Relaxed crystal structures

Ti3TlBi5 (P6/mmm), relaxed in r2SCAN+rVV10:
{"group": "P6/mmm", "cell": {"a": 5.731, "c": 8.934}, "sites": [["Ti", "3f", 0.5, 0, 0], ["Tl", "1b", 0, 0, 0.5], ["Bi", "1a", 0, 0, 0], ["Bi", "4h", "1/3", "2/3", 0.2761]]}

RbTi3Bi5 (P6/mmm), no spin, relaxed in r2SCAN+rVV10:
{"group": "P6/mmm", "cell": {"a": 5.765, "c": 9.232}, "sites": [["Rb", "1a", 0, 0, 0], ["Ti", "3g", 0.5, 0, 0.5], ["Bi", "1b", 0, 0, 0.5], ["Bi", "4h", "1/3", "2/3", 0.2359]]}

Ti5ZnSb2 (I4/mcm), relaxed in r2SCAN+rVV10:
{"group": "I4/mcm", "cell": {"a": 10.398, "c": 5.152}, "sites": [["Ti", "4b", 0, 0.5, 0.25], ["Ti", "16k", 0.075, 0.2179, 0], ["Zn", "4a", 0, 0, 0.25], ["Sb", "8h", 0.164, 0.664, 0]]}

Ti2TaMo2 (R-3m), relaxed in r2SCAN+rVV10:
{"group": "R-3m", "cell": {"a": 4.494, "c": 13.965}, "sites": [["Ti", "6c", 0, 0, 0.2105], ["Ta", "3a", 0, 0, 0], ["Mo", "6c", 0, 0, 0.4069]]}

TiF (R-3m), relaxed in r2SCAN+rVV10:
{"group": "R-3m", "cell": {"a": 2.945, "c": 20.791}, "sites": [["Ti", "6c", 0, 0, 0.1153], ["F", "6c", 0, 0, 0.3898]]}

Ti2TaMo2 (I4/mmm), relaxed in r2SCAN+rVV10:
{"group": "I4/mmm", "cell": {"a": 3.205, "c": 15.975}, "sites": [["Ta", "2a", 0, 0, 0], ["Mo", "4e", 0, 0, 0.3984], ["Ti", "4e", 0, 0, 0.1914]]}

Ti5In2Sb (I4/mmm), relaxed in r2SCAN+rVV10:
{"group": "I4/mmm", "cell": {"a": 4.155, "c": 16.799}, "sites": [["Ti", "2a", 0, 0, 0], ["Ti", "8g", 0, 0.5, 0.1201], ["In", "4e", 0, 0, 0.2486], ["Sb", "2b", 0, 0, 0.5]]}

Ti5In2Sb (I4/mcm), relaxed in r2SCAN+rVV10:
{"group": "I4/mcm", "cell": {"a": 10.557, "c": 5.452}, "sites": [["Ti", "4b", 0, 0.5, 0.25], ["Ti", "16k", 0.077, 0.2321, 0], ["Sb", "4a", 0, 0, 0.25], ["In", "8h", 0.1653, 0.6653, 0]]}

Ti5In2Sb (Fmmm), relaxed in r2SCAN+rVV10:
{"group": "Fmmm", "cell": {"a": 15.084, "b": 14.84, "c": 5.382}, "sites": [["Ti", "8i", 0, 0, 0.2445], ["Ti", "16o", 0.0947, 0.1751, 0], ["Ti", "16o", 0.1696, 0.4062, 0], ["In", "8f", 0.25, 0.25, 0.25], ["In", "8g", 0.1663, 0, 0], ["Sb", "8h", 0, 0.3368, 0]]}

Ti3Zn2Ga (Cmmm), relaxed in r2SCAN+rVV10:
{"group": "Cmmm", "cell": {"a": 3.967, "b": 11.899, "c": 3.891}, "sites": [["Ti", "2a", 0, 0, 0], ["Ti", "4i", 0, 0.3331, 0], ["Zn", "4j", 0, 0.1682, 0.5], ["Ga", "2c", 0.5, 0, 0.5]]}

Ti3Zn2Ga (P4/mmm), relaxed in r2SCAN+rVV10:
{"group": "P4/mmm", "cell": {"a": 2.79, "c": 11.76}, "sites": [["Ga", "1a", 0, 0, 0], ["Ti", "2h", 0.5, 0.5, 0.1695], ["Zn", "2g", 0, 0, 0.3346], ["Ti", "1d", 0.5, 0.5, 0.5]]}
